Relaxed crystal structures

LiF (Pm-3m), relaxed in r2SCAN:
{"group": "Pm-3m", "cell": {"a": 2.517}, "sites": [["Li", "1a", 0, 0, 0], ["F", "1b", 0.5, 0.5, 0.5]]}
